Relaxed structures from a DFT study of these cases:
- (1,3-cyclohexadiene)(p-cymene)ruthenium adsorbed on a full inhibitor layer of acetylacetone (enol) (bound by Hacac + NH2* → C5H7O2* + NH3; 3.4 per nm²) on amorphous Si3N4 with 4.3 NH2 and 4.3 NH per nm²
- the reaction N-H* + Ru(cymene)(chd) → N-Ru(cymene)(chd·H)* (Ru(cymene)(chd) = (1,3-cyclohexadiene)(p-cymene)ruthenium) at a full inhibitor layer of acetylacetone (enol) (bound by Hacac + NH2* → C5H7O2* + NH3; 3.4 per nm²) on amorphous Si3N4 with 4.3 NH2 and 4.3 NH per nm²
- the reaction [C5H7O2]* + Ru(cymene)(chd) → [C5H7O2]Ru(cymene)* + chd (Ru(cymene)(chd) = (1,3-cyclohexadiene)(p-cymene)ruthenium) at a full inhibitor layer of acetylacetone (enol) (bound by Hacac + NH2* → C5H7O2* + NH3; 3.4 per nm²) on amorphous Si3N4 with 4.3 NH2 and 4.3 NH per nm²
- (1,3-cyclohexadiene)(p-cymene)ruthenium adsorbed on a full inhibitor layer of acetylacetone (enol) (bound by Hacac + NH2* → C5H7O2* + NH3; 3.4 per nm²), less one molecule per cell, on amorphous Si3N4 with 4.3 NH2 and 4.3 NH per nm²
- the reaction [C5H7O2]* + Ru(cymene)(chd) → [C5H7O2]Ru(cymene)* + chd (Ru(cymene)(chd) = (1,3-cyclohexadiene)(p-cymene)ruthenium) at a full inhibitor layer of acetylacetone (enol) (bound by Hacac + NH2* → C5H7O2* + NH3; 3.4 per nm²), less one molecule per cell, on amorphous Si3N4 with 4.3 NH2 and 4.3 NH per nm²
- the reaction N-H* + Ru(cymene)(chd) → N-Ru(cymene)(chd·H)* (Ru(cymene)(chd) = (1,3-cyclohexadiene)(p-cymene)ruthenium) at a full inhibitor layer of acetylacetone (enol) (bound by Hacac + NH2* → C5H7O2* + NH3; 3.4 per nm²), less one molecule per cell, on amorphous Si3N4 with 4.3 NH2 and 4.3 NH per nm²

They can include metastable forms and reference structures, such as a clean host or a free molecule. Learned potentials proposed many of the starting structures, and made any amorphous part.

A slab (C31H65N43O6RuSi31), relaxed in r2SCAN+rVV10 with the first 39 atoms held:
177
Lattice="10.7284 0 0 0.5929 10.8538 0 0 0 30" pbc="T T F"
H 2.188 4.547 6
H 5.754 2.33 6.18
H 10.494 4.261 6.169
H 3.997 7.335 6.398
H 6.981 8.052 6.418
H 3.483 2.948 6.589
H 6.258 10.457 6.727
H 5.228 4.859 6.786
Si 1.007 4.577 6.898
H 1.956 8.568 7.009
H 10.335 1.802 7.178
N 3.734 6.919 7.282
Si 5.192 1.868 7.478
N 3.711 2.662 7.536
N 8.811 6.255 7.483
H 2.967 10.382 7.474
N 5.474 0.144 7.553
H 8.732 0.884 7.606
H 11.187 8.916 7.608
N 0.959 6.191 7.706
Si 7.428 7.49 7.714
N 8.138 0.096 7.828
Si 4.791 5.75 7.882
Si 2.231 7.385 7.867
N 10.335 8.554 8.019
N 1.193 3.546 8.275
Si 10.277 6.88 8.401
N 3.258 10.443 8.433
Si 10.619 2.415 8.501
N 6.178 6.616 8.522
Si 6.697 0.455 8.707
N 6.376 2.136 8.839
Si 2.889 3.427 8.774
Si 9.291 9.658 8.783
Si 8.696 4.95 8.914
N 7.897 8.588 8.904
N 9.094 3.269 8.985
N 3.942 4.813 9.137
N 2.371 7.853 9.543
N 0.552 1.139 9.544
Si 2.27 0.797 9.614
Si 3.491 9.26 9.631
Si 7.497 3.026 9.843
N 9.782 5.975 9.791
N 7.274 4.74 9.893
N 3.068 2.273 10.012
N 4.987 8.624 10.002
Si 6.643 8.924 10.037
Si 6.424 6.196 10.217
N 7.106 10.535 10.336
N 9.651 10.548 10.294
Si 3.933 5.088 10.831
N 3.439 10.562 10.802
Si 10.536 0.267 10.872
Si 1.973 7.075 11.104
N 7.032 7.592 11.103
N 5.015 6.284 11.25
N 2.315 5.344 11.322
Si 10.02 5.764 11.45
N 7.787 2.455 11.458
Si 8.438 10.366 11.496
Si 3.658 2.451 11.635
N 4.642 3.789 11.614
Si 4.726 7.949 11.624
N 0.987 9.684 11.577
N 0.388 7.055 11.739
N 10.499 4.122 11.805
N 3.052 8 12.134
N 4.739 1.269 12.241
N 10.493 1.361 12.235
Si 9.423 2.766 12.292
Si 1.415 4.242 12.345
N 8.99 8.879 12.297
Si 4.384 10.709 12.26
Si 10.657 8.584 12.396
H 5.118 3.987 12.492
N 8.708 6.035 12.537
Si 7.964 7.544 12.507
Si 6.461 1.756 12.558
N 2.21 2.719 12.61
N 5.263 9.283 12.6
Si 2.15 9.368 12.827
N 7.394 0.374 12.897
Si 1.258 1.375 13.191
N 2.939 10.844 13.301
H 5.827 9.29 13.442
H 8.933 5.652 13.454
H 7.787 10.649 13.708
N 6.199 2.854 13.849
H 3.556 6.193 13.795
N 0.873 8.807 13.84
N 9.05 3.085 13.938
O 1.173 4.907 13.871
H 6.271 5.384 14.048
O 7.202 7.853 13.954
H 7.065 3.232 14.23
H 9.621 3.787 14.401
H 8.993 2.261 14.523
H 3.757 4.579 14.485
H 5.591 2.492 14.573
H 0.953 8.162 14.616
O 0.704 1.595 14.742
C 3.333 5.572 14.669
C 1.861 5.484 14.841
H 9.482 0.194 15.033
C 6.615 5.785 15.004
C 6.603 7.261 14.982
H 7.639 5.434 15.163
O 6.435 10.23 15.208
H 3.316 2.008 15.324
O 9.717 5.571 15.323
H 3.803 6.018 15.542
H 9.467 9.507 15.684
H 5.994 5.4 15.807
C 1.388 1.31 15.874
C 9.99 10.432 15.927
C 1.229 5.971 15.951
C 6.024 8.009 15.963
C 5.952 9.453 16.039
C 2.576 2.17 16.117
H 2.284 3.223 16.087
C 10.528 5.976 16.166
C 0.602 10.127 16.53
H 8.813 0.126 16.679
C 1.021 0.321 16.709
H 1.85 6.43 16.709
H 5.564 7.455 16.771
H 6.909 2.189 16.929
H 4.843 4.183 16.92
H 4.118 10.07 16.879
H 9.4 2.276 16.974
O 0.855 9.013 16.976
H 3.035 1.949 17.079
C 5.164 10.008 17.196
H 9.419 7.408 17.266
H 4.926 0.157 17.431
C 9.994 6.502 17.471
H 1.663 0.152 17.566
C 7.418 2.696 17.744
C 8.824 2.735 17.77
H 9.305 5.764 17.886
H 3.46 4.277 18.013
C 4.552 4.281 17.967
H 5.21 9.375 18.082
H 10.77 6.755 18.19
H 4.906 2.197 18.312
H 0.693 4.125 18.289
H 4.904 5.25 18.334
H 7.765 9.744 18.294
H 0.686 2.375 18.526
H 10.015 9.373 18.679
C 5.144 3.146 18.807
C 6.653 3.239 18.828
C 0.291 3.317 18.911
C 9.522 3.313 18.875
C 7.981 9.709 19.367
C 9.493 9.643 19.595
Ru 8.099 1.803 19.664
H 7.483 8.806 19.752
H 5.749 0.241 19.877
H 0.655 3.461 19.929
C 7.348 3.885 19.886
C 8.763 3.915 19.911
C 6.82 0.097 20.021
H 10.476 0.286 20.027
C 9.404 0.122 20.124
H 3.447 2.871 20.107
C 4.507 3.119 20.193
H 9.736 8.857 20.324
H 4.57 4.094 20.681
H 6.795 4.305 20.717
H 4.985 2.381 20.838
H 9.277 4.364 20.754
C 7.355 0.6 21.253
C 8.781 0.647 21.302
H 6.747 1.036 22.038
H 9.308 1.115 22.126

A slab (C15H43N43O6Si31), relaxed in r2SCAN+rVV10 with the first 39 atoms held:
138
Lattice="10.7284 0 0 0.5929 10.8538 0 0 0 27.5" pbc="T T F"
H 2.188 4.547 6
H 5.754 2.33 6.18
H 10.494 4.261 6.169
H 3.997 7.335 6.398
H 6.981 8.052 6.417
H 3.483 2.948 6.589
H 6.258 10.457 6.727
H 5.228 4.859 6.786
Si 1.007 4.577 6.898
H 1.956 8.568 7.009
H 10.335 1.802 7.178
N 3.734 6.919 7.282
Si 5.192 1.868 7.478
N 3.711 2.662 7.536
N 8.811 6.255 7.483
H 2.967 10.382 7.474
N 5.474 0.144 7.553
H 8.732 0.884 7.605
H 11.187 8.916 7.608
N 0.959 6.191 7.706
Si 7.428 7.49 7.714
N 8.138 0.096 7.828
Si 4.791 5.75 7.882
Si 2.231 7.385 7.867
N 10.335 8.554 8.019
N 1.193 3.546 8.275
Si 10.277 6.88 8.401
N 3.258 10.443 8.433
Si 10.619 2.415 8.501
N 6.178 6.616 8.522
Si 6.697 0.455 8.707
N 6.376 2.136 8.839
Si 2.889 3.427 8.774
Si 9.291 9.658 8.783
Si 8.696 4.95 8.914
N 7.897 8.588 8.904
N 9.094 3.269 8.985
N 3.942 4.813 9.137
N 2.371 7.853 9.543
N 0.548 1.138 9.549
Si 2.267 0.796 9.614
Si 3.491 9.26 9.631
Si 7.498 3.026 9.842
N 9.781 5.976 9.792
N 7.274 4.739 9.893
N 3.067 2.271 10.009
N 4.986 8.624 10.004
Si 6.643 8.922 10.038
Si 6.425 6.196 10.216
N 7.106 10.533 10.336
N 9.651 10.541 10.299
Si 3.934 5.09 10.829
N 3.433 10.561 10.803
Si 10.535 0.266 10.881
Si 1.969 7.076 11.105
N 7.04 7.587 11.1
N 2.314 5.345 11.314
N 5.016 6.285 11.25
N 7.79 2.455 11.457
Si 10.018 5.765 11.45
Si 8.435 10.359 11.498
Si 3.659 2.45 11.631
N 4.642 3.789 11.609
Si 4.72 7.949 11.625
N 0.98 9.683 11.594
N 0.385 7.057 11.741
N 10.501 4.123 11.799
N 3.048 7.997 12.139
N 4.738 1.268 12.238
N 10.495 1.363 12.245
Si 9.425 2.768 12.293
Si 1.416 4.24 12.332
N 8.982 8.876 12.315
Si 4.382 10.708 12.258
Si 10.652 8.581 12.41
H 5.125 3.985 12.484
N 8.708 6.032 12.543
Si 7.957 7.538 12.513
Si 6.461 1.756 12.551
N 2.213 2.719 12.604
N 5.267 9.283 12.592
Si 2.146 9.365 12.839
N 7.392 0.375 12.893
Si 1.265 1.379 13.2
N 2.939 10.841 13.305
H 8.937 5.65 13.459
H 5.794 9.287 13.459
H 7.781 10.651 13.703
N 6.21 2.861 13.836
H 3.621 6.087 13.765
N 9.062 3.106 13.939
O 1.183 4.917 13.855
N 0.871 8.8 13.857
O 7.17 7.825 13.953
H 6.304 5.338 14.118
H 7.084 3.232 14.204
H 9.651 3.805 14.383
H 3.767 4.462 14.441
H 9.026 2.287 14.533
H 5.612 2.505 14.571
C 3.383 5.469 14.636
H 0.95 8.139 14.618
H 9.553 0.131 14.753
O 0.732 1.619 14.754
C 1.911 5.437 14.826
C 6.6 7.245 15.002
C 6.648 5.768 15.061
H 7.684 5.45 15.211
O 6.345 10.211 15.163
H 3.379 1.745 15.376
O 9.775 5.628 15.371
H 3.879 5.889 15.507
H 9.148 9.885 15.731
C 9.861 10.708 15.766
C 1.374 1.267 15.892
H 6.045 5.379 15.878
C 1.317 5.907 15.963
C 6.024 8.001 15.981
C 5.946 9.444 16.045
C 2.642 2.007 16.145
H 2.456 3.082 16.082
H 8.792 0.722 16.234
C 10.625 5.92 16.222
C 11.05 10.299 16.591
C 0.897 0.321 16.726
H 1.97 6.29 16.736
H 5.603 7.453 16.814
H 3.054 1.767 17.122
H 4.198 10.024 17.091
O 11.036 9.246 17.222
C 5.278 10.011 17.272
H 5.018 0.18 17.432
H 9.516 7.169 17.529
H 1.502 0.093 17.596
C 10.162 6.294 17.606
H 9.571 5.466 18.004
H 5.459 9.407 18.162
H 10.977 6.532 18.285

A slab (C15H43N43O6Si31), relaxed in r2SCAN+rVV10 with the first 39 atoms held:
138
Lattice="10.7284 0 0 0.5929 10.8538 0 0 0 27.5" pbc="T T F"
H 2.188 4.547 6
H 5.754 2.33 6.18
H 10.494 4.261 6.169
H 3.997 7.335 6.398
H 6.981 8.052 6.417
H 3.483 2.948 6.589
H 6.258 10.457 6.727
H 5.228 4.859 6.786
Si 1.007 4.577 6.898
H 1.956 8.568 7.009
H 10.335 1.802 7.178
N 3.734 6.919 7.282
Si 5.192 1.868 7.478
N 3.711 2.662 7.536
N 8.811 6.255 7.483
H 2.967 10.382 7.474
N 5.474 0.144 7.553
H 8.732 0.884 7.605
H 11.187 8.916 7.608
N 0.959 6.191 7.706
Si 7.428 7.49 7.714
N 8.138 0.096 7.828
Si 4.791 5.75 7.882
Si 2.231 7.385 7.867
N 10.335 8.554 8.019
N 1.193 3.546 8.275
Si 10.277 6.88 8.401
N 3.258 10.443 8.433
Si 10.619 2.415 8.501
N 6.178 6.616 8.522
Si 6.697 0.455 8.707
N 6.376 2.136 8.839
Si 2.889 3.427 8.774
Si 9.291 9.658 8.783
Si 8.696 4.95 8.914
N 7.897 8.588 8.904
N 9.094 3.269 8.985
N 3.942 4.813 9.137
N 2.371 7.853 9.543
N 0.545 1.136 9.549
Si 2.264 0.796 9.614
Si 3.49 9.261 9.631
Si 7.5 3.027 9.841
N 9.784 5.973 9.791
N 7.273 4.739 9.891
N 3.065 2.27 10.009
N 4.984 8.627 10.011
Si 6.642 8.919 10.038
Si 6.425 6.196 10.216
N 7.104 10.531 10.337
N 9.649 10.532 10.304
Si 3.936 5.091 10.828
N 3.427 10.56 10.803
Si 10.531 0.266 10.884
Si 1.967 7.076 11.105
N 7.048 7.584 11.091
N 2.315 5.347 11.313
N 5.017 6.287 11.253
Si 10.02 5.765 11.45
N 7.795 2.459 11.457
Si 8.431 10.351 11.502
Si 3.662 2.45 11.629
N 4.645 3.789 11.605
Si 4.714 7.95 11.631
N 0.972 9.686 11.605
N 11.111 7.058 11.741
N 10.508 4.125 11.803
N 3.043 7.995 12.143
N 4.739 1.267 12.236
N 10.499 1.366 12.246
Si 9.43 2.772 12.293
Si 1.423 4.242 12.335
N 8.973 8.869 12.335
Si 4.383 10.705 12.255
Si 10.646 8.577 12.417
Si 6.463 1.759 12.547
H 5.13 3.985 12.479
N 8.705 6.024 12.536
Si 7.943 7.526 12.515
N 2.218 2.719 12.605
N 5.268 9.282 12.597
Si 2.143 9.363 12.842
N 7.396 0.379 12.891
Si 1.271 1.379 13.197
N 2.94 10.839 13.304
H 8.913 5.619 13.445
H 5.739 9.276 13.499
H 7.782 10.66 13.702
N 6.213 2.866 13.831
H 3.668 6.071 13.772
N 9.071 3.118 13.94
O 1.21 4.919 13.86
O 7.098 7.76 13.923
N 0.872 8.788 13.865
H 7.085 3.244 14.195
H 6.216 5.329 14.263
H 9.678 3.803 14.381
H 9.026 2.298 14.532
H 3.796 4.449 14.453
H 5.612 2.519 14.568
C 3.418 5.458 14.644
H 0.987 8.075 14.575
H 9.619 0.195 14.776
O 0.733 1.616 14.751
C 1.944 5.444 14.827
C 6.712 7.224 15.078
H 7.712 5.366 15.198
C 6.688 5.745 15.153
O 6.406 10.182 15.158
H 3.378 1.486 15.307
O 9.805 5.674 15.359
H 3.914 5.877 15.517
H 9.192 9.912 15.686
C 9.78 10.829 15.747
C 1.348 1.282 15.905
C 1.351 5.957 15.944
H 8.501 0.783 16.027
H 2.655 2.954 15.984
H 6.159 5.403 16.041
C 2.708 1.866 16.087
C 6.377 8.019 16.13
C 10.652 6.04 16.181
C 6.409 9.468 16.165
H 2.006 6.351 16.71
C 0.757 0.512 16.846
C 10.797 10.668 16.847
H 3.121 1.614 17.062
H 6.143 7.509 17.057
H 5.707 0.313 17.462
C 10.22 6.644 17.488
H 10.399 7.725 17.478
C 6.481 10.096 17.532
H 9.157 6.471 17.641
H 1.331 0.338 17.749
O 10.527 9.941 17.802
H 7.487 9.93 17.935
H 5.775 9.635 18.225
H 10.795 6.239 18.324

A slab (C31H65N43O6RuSi31), relaxed in r2SCAN+rVV10 with the first 39 atoms held:
177
Lattice="10.7284 0 0 0.5929 10.8538 0 0 0 30" pbc="T T F"
H 2.188 4.547 6
H 5.754 2.33 6.18
H 10.494 4.261 6.169
H 3.997 7.335 6.398
H 6.981 8.052 6.418
H 3.483 2.948 6.589
H 6.258 10.457 6.727
H 5.228 4.859 6.786
Si 1.007 4.577 6.898
H 1.956 8.568 7.009
H 10.335 1.802 7.178
N 3.734 6.919 7.282
Si 5.192 1.868 7.478
N 3.711 2.662 7.536
N 8.811 6.255 7.483
H 2.967 10.382 7.474
N 5.474 0.144 7.553
H 8.732 0.884 7.606
H 11.187 8.916 7.608
N 0.959 6.191 7.706
Si 7.428 7.49 7.714
N 8.138 0.096 7.828
Si 4.791 5.75 7.882
Si 2.231 7.385 7.867
N 10.335 8.554 8.019
N 1.193 3.546 8.275
Si 10.277 6.88 8.401
N 3.258 10.443 8.433
Si 10.619 2.415 8.501
N 6.178 6.616 8.522
Si 6.697 0.455 8.707
N 6.376 2.136 8.839
Si 2.889 3.427 8.774
Si 9.291 9.658 8.783
Si 8.696 4.95 8.914
N 7.897 8.588 8.904
N 9.094 3.269 8.985
N 3.942 4.813 9.137
N 2.371 7.853 9.543
Si 2.27 0.8 9.612
N 0.556 1.154 9.552
Si 3.481 9.26 9.634
N 9.777 5.983 9.789
Si 7.487 3.022 9.87
N 7.279 4.747 9.907
N 3.079 2.273 10.009
N 4.983 8.629 9.978
Si 6.629 8.941 10.012
Si 6.421 6.203 10.222
N 7.105 10.538 10.325
N 9.653 10.576 10.274
Si 3.946 5.067 10.832
N 3.417 10.56 10.803
Si 10.529 0.293 10.876
Si 2.009 7.065 11.098
N 5.013 6.272 11.246
N 6.949 7.646 11.16
N 2.337 5.336 11.33
Si 10.037 5.763 11.444
N 7.755 2.452 11.495
Si 8.443 10.353 11.463
Si 3.663 2.433 11.637
N 4.662 3.773 11.64
Si 4.783 7.957 11.617
N 0.987 9.702 11.562
N 0.42 7.04 11.714
N 10.512 4.119 11.775
N 3.083 8.017 12.11
N 4.73 1.234 12.21
N 9.036 8.854 12.203
N 10.466 1.377 12.25
Si 9.396 2.793 12.295
Si 1.415 4.237 12.336
Si 10.688 8.567 12.346
Si 4.349 10.707 12.265
N 8.73 6.067 12.53
Si 7.99 7.571 12.508
N 2.21 2.716 12.595
H 5.015 4.025 12.557
Si 6.43 1.718 12.661
N 5.201 9.278 12.681
Si 2.153 9.367 12.799
N 7.295 0.256 12.866
H 6.137 9.488 13.002
Si 1.239 1.398 13.198
H 8.608 5.341 13.238
N 2.902 10.852 13.303
H 3.575 6.205 13.704
N 0.894 8.751 13.806
H 8.067 10.705 13.774
N 9.001 3.322 13.86
O 1.158 4.896 13.87
O 7.324 8.032 13.966
N 6.218 2.559 14.119
H 6.561 3.511 14.111
H 6.205 5.618 14.129
H 8.37 2.783 14.441
H 9.715 3.78 14.419
H 3.744 4.622 14.494
H 1.022 7.999 14.472
C 3.33 5.632 14.603
O 0.675 1.679 14.721
C 1.856 5.56 14.78
C 6.583 7.535 14.951
H 10.621 10.127 15.03
C 6.577 6.056 15.064
H 7.603 5.701 15.216
H 9.213 0.796 15.289
H 3.221 2.294 15.32
H 3.779 10.402 15.394
H 3.788 6.118 15.461
O 6.638 10.577 15.466
O 9.779 5.277 15.732
C 1.243 6.166 15.838
C 5.866 8.341 15.776
C 5.731 9.78 15.815
C 10.06 10.706 15.77
C 1.265 1.65 15.932
H 5.953 5.715 15.887
Ru 6.34 1.761 16.042
H 2.179 3.557 15.981
H 9.152 10.168 16.038
C 2.467 2.509 16.087
C 10.559 6.123 16.175
C 4.412 10.284 16.285
H 6.245 3.434 16.437
H 1.882 6.74 16.498
H 5.2 7.822 16.454
H 9.743 8.048 16.497
H 3.927 0.411 16.744
H 7.782 4.293 16.84
C 10.327 0.034 16.985
C 0.751 0.933 16.955
H 8.967 2.16 16.965
H 3.905 9.588 16.953
H 2.921 2.376 17.067
C 10.057 7.192 17.103
C 7.186 3.473 17.24
C 7.923 2.203 17.255
H 9.184 6.836 17.652
H 10.816 7.566 17.787
H 7.689 0.131 17.903
H 1.269 1.01 17.903
C 7.232 1.111 17.858
H 0.802 4.153 17.949
H 3.602 4.819 18.029
O 10.684 10.27 18.022
C 5.863 1.366 18.131
H 5.261 0.497 18.385
H 4.956 6.844 18.417
H 4.448 2.931 18.506
C 6.442 3.775 18.544
H 5.932 4.739 18.492
C 3.205 5.624 18.641
C 5.452 2.644 18.834
C 3.958 6.773 18.841
H 4.976 9.175 18.944
C 1.12 4.247 18.992
H 1.694 3.348 19.23
C 1.935 5.489 19.208
H 7.189 3.853 19.338
H 2.8 10.47 19.252
H 10.952 4.248 19.613
C 3.47 7.843 19.594
C 4.345 9.054 19.835
H 5.377 2.474 19.916
H 3.624 0.351 20.036
C 1.451 6.555 19.961
C 3.549 10.34 20.035
C 2.195 7.716 20.141
H 0.463 6.484 20.405
H 1.766 8.53 20.712
H 5.891 7.913 20.868
C 5.285 8.808 21.021
H 3.027 10.336 20.994
H 5.957 9.658 21.161
H 4.707 8.672 21.938

A slab (C25H57N43O6RuSi31), relaxed in r2SCAN+rVV10 with the first 39 atoms held:
163
Lattice="10.7284 0 0 0.5929 10.8538 0 0 0 30" pbc="T T F"
H 2.188 4.547 6
H 5.754 2.33 6.18
H 10.494 4.261 6.169
H 3.997 7.335 6.398
H 6.981 8.052 6.417
H 3.483 2.948 6.589
H 6.258 10.457 6.727
H 5.228 4.859 6.786
Si 1.007 4.577 6.898
H 1.956 8.568 7.009
H 10.335 1.802 7.178
N 3.734 6.919 7.282
Si 5.192 1.868 7.478
N 3.711 2.662 7.536
N 8.811 6.255 7.483
H 2.967 10.382 7.474
N 5.474 0.144 7.553
H 8.732 0.884 7.606
H 11.187 8.916 7.608
N 0.959 6.191 7.706
Si 7.428 7.49 7.714
N 8.138 0.096 7.828
Si 4.791 5.75 7.882
Si 2.231 7.385 7.867
N 10.335 8.554 8.019
N 1.193 3.546 8.275
Si 10.277 6.88 8.401
N 3.258 10.443 8.433
Si 10.619 2.415 8.501
N 6.178 6.616 8.522
Si 6.697 0.455 8.707
N 6.376 2.136 8.839
Si 2.889 3.427 8.774
Si 9.291 9.658 8.783
Si 8.696 4.95 8.914
N 7.897 8.588 8.904
N 9.094 3.269 8.985
N 3.942 4.813 9.137
N 2.371 7.853 9.543
Si 2.266 0.797 9.616
N 0.548 1.144 9.556
Si 3.49 9.259 9.629
Si 7.5 3.025 9.846
N 9.786 5.973 9.787
N 7.273 4.737 9.891
N 3.064 2.274 10.015
N 4.983 8.622 10.01
Si 6.64 8.92 10.035
Si 6.425 6.194 10.215
N 7.102 10.532 10.333
N 9.648 10.553 10.299
Si 3.936 5.086 10.831
N 3.439 10.56 10.798
Si 10.532 0.276 10.888
Si 1.971 7.073 11.106
N 7.042 7.584 11.088
N 2.317 5.342 11.322
N 5.017 6.282 11.254
Si 10.022 5.763 11.443
N 7.792 2.459 11.467
Si 8.431 10.357 11.494
Si 3.655 2.449 11.639
N 4.643 3.786 11.616
Si 4.716 7.947 11.63
N 0.981 9.685 11.575
N 0.386 7.056 11.741
N 10.507 4.12 11.794
N 3.045 7.992 12.143
N 4.739 1.266 12.237
Si 4.389 10.702 12.249
N 10.499 1.363 12.268
Si 9.432 2.772 12.298
Si 1.417 4.237 12.339
N 8.982 8.873 12.304
Si 10.652 8.585 12.399
H 5.114 3.986 12.496
N 8.7 6.021 12.516
Si 7.958 7.532 12.495
Si 6.46 1.75 12.555
N 2.213 2.719 12.622
N 5.277 9.279 12.595
Si 2.145 9.369 12.823
N 7.384 0.365 12.891
Si 1.276 1.372 13.234
N 2.946 10.832 13.29
H 8.951 5.677 13.44
H 5.722 9.266 13.51
H 7.774 10.636 13.697
H 3.722 5.908 13.783
N 0.866 8.821 13.845
N 6.209 2.83 13.86
N 9.086 3.15 13.947
O 1.167 4.934 13.86
O 7.162 7.803 13.93
H 6.281 5.343 14.004
H 7.076 3.208 14.235
H 9.701 3.856 14.338
H 9.09 2.35 14.568
H 5.605 2.465 14.586
H 3.671 4.327 14.563
H 0.988 8.119 14.561
C 3.382 5.376 14.678
H 9.545 0.455 14.79
O 0.788 1.59 14.802
C 1.907 5.506 14.794
C 6.65 5.702 14.965
C 6.672 7.18 14.994
H 7.664 5.317 15.091
O 9.767 6.048 15.229
O 6.352 10.125 15.261
H 3.42 0.88 15.374
H 3.88 5.808 15.543
H 9.444 9.862 15.481
C 9.058 0.066 15.677
H 8.093 0.556 15.829
H 6.028 5.305 15.762
C 1.328 6.192 15.823
C 1.352 1.053 15.93
H 2.945 2.455 16.024
C 10.641 6.433 16.013
C 2.795 1.374 16.125
C 6.24 7.896 16.069
C 6.265 9.336 16.207
H 10.577 3.968 16.403
H 8.249 2.988 16.574
H 2.001 6.609 16.563
H 6.076 3.417 16.794
C 9.918 0.146 16.909
C 0.62 0.393 16.855
H 5.928 7.319 16.93
H 3.131 1.07 17.115
H 9.23 7.544 17.175
C 10.239 3.528 17.331
C 10.255 7.185 17.256
C 8.867 3.017 17.468
H 10.922 8.023 17.459
H 6.022 1.866 17.629
H 2.107 4.191 17.556
C 6.214 9.868 17.617
H 5.626 10.783 17.648
C 5.85 2.937 17.748
H 1.151 0.102 17.756
H 7.241 10.119 17.914
H 4.79 3.1 17.955
H 7.011 5.484 18.021
O 10.014 10.335 17.951
H 10.322 6.494 18.103
H 5.826 9.142 18.332
C 0.319 3.353 18.393
C 1.748 3.757 18.49
Ru 9.081 1.269 18.623
H 2.375 2.893 18.737
C 8.165 3.158 18.736
C 6.709 3.515 18.869
C 6.575 5.042 18.921
H 5.524 5.341 18.981
H 1.899 4.489 19.292
C 10.406 2.663 19.525
C 9.032 2.983 19.84
H 6.353 3.104 19.822
H 7.102 5.457 19.782
H 0.311 2.347 20.351
H 8.642 2.894 20.849
